Relaxed crystal structures

Ba5Zn2Ga3Pb (P-6m2), relaxed in r2SCAN:
{"group": "P-6m2", "cell": {"a": 6.132, "c": 10.768}, "sites": [["Ba", "1a", 0, 0, 0], ["Ba", "2h", "1/3", "2/3", 0.3365], ["Ba", "2i", "2/3", "1/3", 0.2032], ["Zn", "2g", 0, 0, 0.3481], ["Ga", "3k", 0.8108, 0.1892, 0.5], ["Pb", "1c", "1/3", "2/3", 0]]}

Ba5Ga5Pb (P-6m2), relaxed in r2SCAN:
{"group": "P-6m2", "cell": {"a": 6.011, "c": 11.028}, "sites": [["Ba", "1a", 0, 0, 0], ["Ba", "2h", "1/3", "2/3", 0.3319], ["Ba", "2i", "2/3", "1/3", 0.2058], ["Ga", "2g", 0, 0, 0.3292], ["Ga", "3k", 0.8189, 0.1811, 0.5], ["Pb", "1c", "1/3", "2/3", 0]]}

Ba5Al5Pb (P-6m2), relaxed in r2SCAN:
{"group": "P-6m2", "cell": {"a": 6.075, "c": 11.282}, "sites": [["Ba", "1a", 0, 0, 0], ["Ba", "2h", "1/3", "2/3", 0.3287], ["Ba", "2i", "2/3", "1/3", 0.2024], ["Al", "2g", 0, 0, 0.3258], ["Al", "3k", 0.8222, 0.1778, 0.5], ["Pb", "1c", "1/3", "2/3", 0]]}

Ba5Zn2Al3Pb (P-6m2), relaxed in r2SCAN:
{"group": "P-6m2", "cell": {"a": 6.151, "c": 10.9}, "sites": [["Ba", "1a", 0, 0, 0], ["Ba", "2h", "1/3", "2/3", 0.3329], ["Ba", "2i", "2/3", "1/3", 0.2017], ["Zn", "2g", 0, 0, 0.3413], ["Al", "3k", 0.8158, 0.1842, 0.5], ["Pb", "1c", "1/3", "2/3", 0]]}

Ba5Cd2Ga3Pb (P-6m2), relaxed in r2SCAN:
{"group": "P-6m2", "cell": {"a": 6.271, "c": 10.889}, "sites": [["Ba", "1a", 0, 0, 0], ["Ba", "2h", "1/3", "2/3", 0.337], ["Ba", "2i", "2/3", "1/3", 0.2007], ["Cd", "2g", 0, 0, 0.3375], ["Ga", "3k", 0.8049, 0.1951, 0.5], ["Pb", "1c", "1/3", "2/3", 0]]}

Ba3Sr2Zn2Ga3Pb (P-6m2), relaxed in r2SCAN:
{"group": "P-6m2", "cell": {"a": 6.035, "c": 10.589}, "sites": [["Ba", "1a", 0, 0, 0], ["Sr", "2h", "1/3", "2/3", 0.3365], ["Ba", "2i", "2/3", "1/3", 0.1996], ["Zn", "2g", 0, 0, 0.3404], ["Ga", "3k", 0.8142, 0.1858, 0.5], ["Pb", "1c", "1/3", "2/3", 0]]}

NaBa4Zn2Ga3Bi (P-6m2), relaxed in r2SCAN:
{"group": "P-6m2", "cell": {"a": 5.976, "c": 10.704}, "sites": [["Na", "1a", 0, 0, 0], ["Ba", "2h", "1/3", "2/3", 0.3346], ["Ba", "2i", "2/3", "1/3", 0.1946], ["Zn", "2g", 0, 0, 0.3405], ["Ga", "3k", 0.8136, 0.1864, 0.5], ["Bi", "1c", "1/3", "2/3", 0]]}

KBa4Zn2Al3Bi (P-6m2), relaxed in r2SCAN:
{"group": "P-6m2", "cell": {"a": 6.119, "c": 10.854}, "sites": [["K", "1a", 0, 0, 0], ["Ba", "2h", "1/3", "2/3", 0.3323], ["Ba", "2i", "2/3", "1/3", 0.1983], ["Zn", "2g", 0, 0, 0.3423], ["Al", "3k", 0.8159, 0.1841, 0.5], ["Bi", "1c", "1/3", "2/3", 0]]}

KBa4Mg2Al3Bi (P-6m2), relaxed in r2SCAN:
{"group": "P-6m2", "cell": {"a": 6.407, "c": 10.95}, "sites": [["K", "1a", 0, 0, 0], ["Ba", "2h", "1/3", "2/3", 0.3349], ["Ba", "2i", "2/3", "1/3", 0.1951], ["Mg", "2g", 0, 0, 0.3389], ["Al", "3k", 0.8049, 0.1951, 0.5], ["Bi", "1c", "1/3", "2/3", 0]]}

KBa4Zn2Al3Sb (P-6m2), relaxed in r2SCAN:
{"group": "P-6m2", "cell": {"a": 6.098, "c": 10.769}, "sites": [["K", "1a", 0, 0, 0], ["Ba", "2h", "1/3", "2/3", 0.33], ["Ba", "2i", "2/3", "1/3", 0.196], ["Zn", "2g", 0, 0, 0.3411], ["Al", "3k", 0.816, 0.184, 0.5], ["Sb", "1c", "1/3", "2/3", 0]]}

RbBa4Zn2Al3Bi (P-6m2), relaxed in r2SCAN:
{"group": "P-6m2", "cell": {"a": 6.168, "c": 10.881}, "sites": [["Rb", "1a", 0, 0, 0], ["Ba", "2h", "1/3", "2/3", 0.3329], ["Ba", "2i", "2/3", "1/3", 0.1994], ["Zn", "2g", 0, 0, 0.3451], ["Al", "3k", 0.8151, 0.1849, 0.5], ["Bi", "1c", "1/3", "2/3", 0]]}

KBa4Cd2Al3Bi (P-6m2), relaxed in r2SCAN:
{"group": "P-6m2", "cell": {"a": 6.273, "c": 10.928}, "sites": [["K", "1a", 0, 0, 0], ["Ba", "2h", "1/3", "2/3", 0.3329], ["Ba", "2i", "2/3", "1/3", 0.1953], ["Cd", "2g", 0, 0, 0.333], ["Al", "3k", 0.8091, 0.1909, 0.5], ["Bi", "1c", "1/3", "2/3", 0]]}

KBa4Zn2Al3Bi (P-6m2), relaxed in PBEsol:
{"group": "P-6m2", "cell": {"a": 6.016, "c": 10.69}, "sites": [["K", "1a", 0, 0, 0], ["Ba", "2h", "1/3", "2/3", 0.3326], ["Ba", "2i", "2/3", "1/3", 0.197], ["Zn", "2g", 0, 0, 0.3345], ["Al", "3k", 0.8181, 0.1819, 0.5], ["Bi", "1c", "1/3", "2/3", 0]]}

KBa4Zn2Al3Bi (P-6m2), relaxed in BEEF-vdW:
{"group": "P-6m2", "cell": {"a": 6.149, "c": 10.933}, "sites": [["K", "1a", 0, 0, 0], ["Ba", "2h", "1/3", "2/3", 0.3355], ["Ba", "2i", "2/3", "1/3", 0.1992], ["Zn", "2g", 0, 0, 0.3331], ["Al", "3k", 0.8173, 0.1827, 0.5], ["Bi", "1c", "1/3", "2/3", 0]]}

KBa4Zn2Al3Bi (Amm2), relaxed in r2SCAN:
{"group": "Amm2", "cell": {"a": 10.649, "b": 6.227, "c": 10.864}, "sites": [["K", "2a", 0, 0, 0], ["Ba", "4c", 0.3345, 0, 0.3334], ["Ba", "4c", 0.2024, 0, 0.666], ["Al", "4c", 0.3606, 0, 0.0028], ["Al", "2b", 0.5, 0, 0.8016], ["Zn", "4e", 0.5, 0.2936, 0.0974], ["Bi", "2a", 0, 0, 0.3331]]}

KBa4Zn2Al3Bi (P3m1), relaxed in r2SCAN:
{"group": "P3m1", "cell": {"a": 6.162, "c": 10.819}, "sites": [["Ba", "1a", 0, 0, 0.005], ["Ba", "1b", "1/3", "2/3", 0.3229], ["Ba", "1b", "1/3", "2/3", 0.6581], ["K", "1c", "2/3", "1/3", 0.1951], ["Ba", "1c", "2/3", "1/3", 0.7857], ["Zn", "1a", 0, 0, 0.3395], ["Zn", "1a", 0, 0, 0.6587], ["Al", "3d", 0.8163, 0.1837, 0.4961], ["Bi", "1b", "1/3", "2/3", -0.0123]]}

Ba5Zn3Al2Bi (P-6m2), relaxed in PBEsol:
{"group": "P-6m2", "cell": {"a": 6.091, "c": 10.505}, "sites": [["Ba", "1a", 0, 0, 0], ["Ba", "2h", "1/3", "2/3", 0.3339], ["Ba", "2i", "2/3", "1/3", 0.2108], ["Al", "2g", 0, 0, 0.346], ["Zn", "3k", 0.808, 0.192, 0.5], ["Bi", "1c", "1/3", "2/3", 0]]}
